Relaxed surfaces of SnS2 (Fd-3m)

Miller indices refer to the conventional cell with roughly a = 10.4 Å. A slab's termination, or an adsorbate's site, needn't be the most stable one. Unless it was free, the lattice is the bulk crystal's, which may come from another functional.

A (100) slab (16 S and 8 Sn atoms), relaxed in r2SCAN:
24
Lattice="7.3823 0 0 0 7.3823 0 0 0 22.1753" pbc="T T F"
S 5.537 1.733 6.934
S 5.537 5.65 6.934
S 1.846 1.713 7.189
S 1.846 5.67 7.189
Sn 3.838 0 7.381
Sn 7.235 0 7.381
Sn 1.846 1.863 9.777
S 0.047 3.691 9.797
S 3.644 3.691 9.797
Sn 1.846 5.519 9.777
S 0.052 0 9.87
S 3.64 0 9.87
S 5.537 1.897 12.305
S 5.537 5.485 12.305
S 1.846 1.892 12.378
Sn 0.018 3.691 12.398
Sn 3.674 3.691 12.398
S 1.846 5.49 12.378
Sn 5.537 1.699 14.794
Sn 5.537 5.684 14.794
S 3.824 3.691 14.986
S 7.249 3.691 14.986
S 3.804 0 15.241
S 7.27 0 15.241

A (311) slab (32 S and 16 Sn atoms), relaxed in r2SCAN with the first 16 atoms held:
48
Lattice="7.3823 0 0 -3.6912 12.2422 0 0 0 26.8517" pbc="T T F"
S -1.846 10.545 11.822
S 0.046 4.438 11.901
S 3.645 4.438 11.901
S 1.846 10.517 11.881
Sn 1.846 6.121 12.659
S 1.846 1.725 13.436
S 0.046 7.804 13.416
S 3.645 7.804 13.416
S 5.537 1.697 13.495
Sn 0 3.339 14.232
Sn 3.691 3.339 14.232
Sn 1.846 9.46 14.232
S 1.846 4.98 14.97
S 5.537 4.953 15.029
S 0.046 11.115 15.049
S 3.645 11.115 15.049
S 5.537 0.752 6.97
S 1.846 0.652 7.212
Sn -1.846 8.311 7.918
Sn -0.142 2.119 8.118
Sn 3.833 2.119 8.118
S 5.537 3.888 8.413
S 1.846 3.756 8.667
S -0.037 10.017 8.75
S 3.728 10.017 8.75
Sn -1.846 11.653 9.506
S -1.846 7.296 10.322
S 1.846 7.263 10.331
S 0.051 1.078 10.371
S 3.641 1.078 10.371
Sn 1.846 2.798 11.092
Sn 0.001 8.912 11.079
Sn 3.691 8.912 11.079
Sn 5.537 0.53 15.819
S -1.846 8.425 16.428
S -0.068 2.212 16.594
S 3.759 2.212 16.594
S 1.846 8.508 16.772
Sn 5.537 3.932 17.293
Sn -0.089 10.141 17.423
Sn 3.78 10.141 17.423
S -1.846 11.75 18.023
S 1.846 11.683 18.208
S -0.086 5.304 18.352
S 3.777 5.304 18.352
Sn -1.846 6.962 18.404
S -0.778 8.858 19.777
S 4.469 8.858 19.777

A (111) slab (32 S and 16 Sn atoms), relaxed in r2SCAN:
48
Lattice="7.3823 0 0 0 12.7866 0 0 0 26.3353" pbc="T T F"
Sn 1.759 5.488 7.057
S 5.303 10.378 8.447
S 4.239 12.226 8.427
S 1.785 3.355 8.547
S 5.53 3.233 8.578
S 3.582 6.461 8.64
S 7.329 6.468 8.669
S 0.295 0.161 8.82
S 1.822 9.661 8.754
Sn 5.726 1.072 10.005
Sn 3.642 4.285 10.029
Sn 7.332 4.323 10.096
Sn 0.021 10.878 10.114
Sn 1.762 7.505 10.157
Sn 3.61 10.65 10.377
S 3.738 2.104 11.395
S 1.794 5.346 11.547
S 7.321 2.262 11.621
S 5.432 5.292 11.576
S 7.335 8.675 11.588
S 5.527 11.788 11.628
S 3.57 8.512 11.691
S 1.818 11.716 11.783
Sn 5.418 3.188 13.048
Sn 1.726 9.597 13.233
S 5.521 1.067 14.497
S 7.264 4.275 14.586
S 1.847 0.995 14.651
S 3.647 4.106 14.696
S 5.489 7.437 14.734
S 1.746 7.492 14.704
S 3.633 10.52 14.657
S 0.05 10.68 14.889
Sn 7.313 2.138 15.899
Sn 5.457 5.277 16.125
Sn 3.724 1.902 16.168
Sn 3.645 8.46 16.184
Sn 7.337 8.498 16.252
Sn 2.041 11.711 16.277
S 5.524 3.121 17.526
S 3.999 12.619 17.457
S 3.642 6.315 17.612
S 7.279 6.322 17.64
S 5.481 9.429 17.734
S 1.844 9.549 17.703
S 0.557 0.556 17.85
S 1.623 2.404 17.829
Sn 5.455 7.295 19.223

A (331) slab (40 S and 20 Sn atoms), relaxed in r2SCAN with the first 24 atoms held:
60
Lattice="7.3823 0 0 3.6912 16.0894 0 0 0 28.0148" pbc="T T F"
S 3.737 2.572 11.885
S 7.336 2.572 11.885
S 5.537 10.627 11.93
S 9.228 10.564 11.945
Sn 1.846 8.045 12.492
S 1.846 5.525 13.038
S 5.537 5.462 13.053
S 3.737 13.517 13.098
S 7.336 13.517 13.098
Sn 5.537 2.964 13.689
Sn 3.691 11.009 13.689
Sn 7.382 11.009 13.689
S 1.846 0.402 14.34
S 5.537 0.466 14.325
S 3.645 8.5 14.281
S 7.428 8.5 14.281
Sn 5.537 13.972 14.887
S 9.228 11.39 15.448
S 5.537 11.453 15.433
S 3.737 3.356 15.493
S 7.336 3.356 15.493
Sn 3.691 0.847 16.084
Sn 7.382 0.847 16.084
Sn 9.228 8.892 16.084
S 5.537 1.697 6.892
S 5.537 15.073 7.164
S 3.895 1.646 8.137
S 7.178 1.646 8.137
Sn 3.911 15.184 9.025
Sn 7.162 15.184 9.025
S 5.537 4.746 9.531
S 1.846 4.28 9.569
S 3.649 12.847 9.598
S 7.425 12.847 9.598
Sn 5.537 2.194 10.153
S 2.912 7.494 10.26
S 8.161 7.494 10.26
S 9.228 15.771 10.444
S 5.537 15.805 10.783
Sn 3.585 5.002 11.195
Sn 7.489 5.002 11.195
Sn 5.537 13.073 11.216
S 5.537 6.331 16.719
S 1.846 6.398 16.703
S 3.733 14.438 16.681
S 7.34 14.438 16.681
Sn 5.537 3.815 17.277
S 1.846 1.257 17.832
S 5.537 1.297 17.846
S 3.653 9.275 17.87
S 7.421 9.275 17.87
Sn 3.694 6.775 18.457
Sn 7.38 6.775 18.457
Sn 5.537 14.832 18.505
S 3.736 4.284 19.056
S 7.338 4.284 19.056
Sn 9.228 9.742 19.684
S 1.846 7.19 20.215
S 5.537 7.207 20.216
Sn 5.537 4.689 20.889
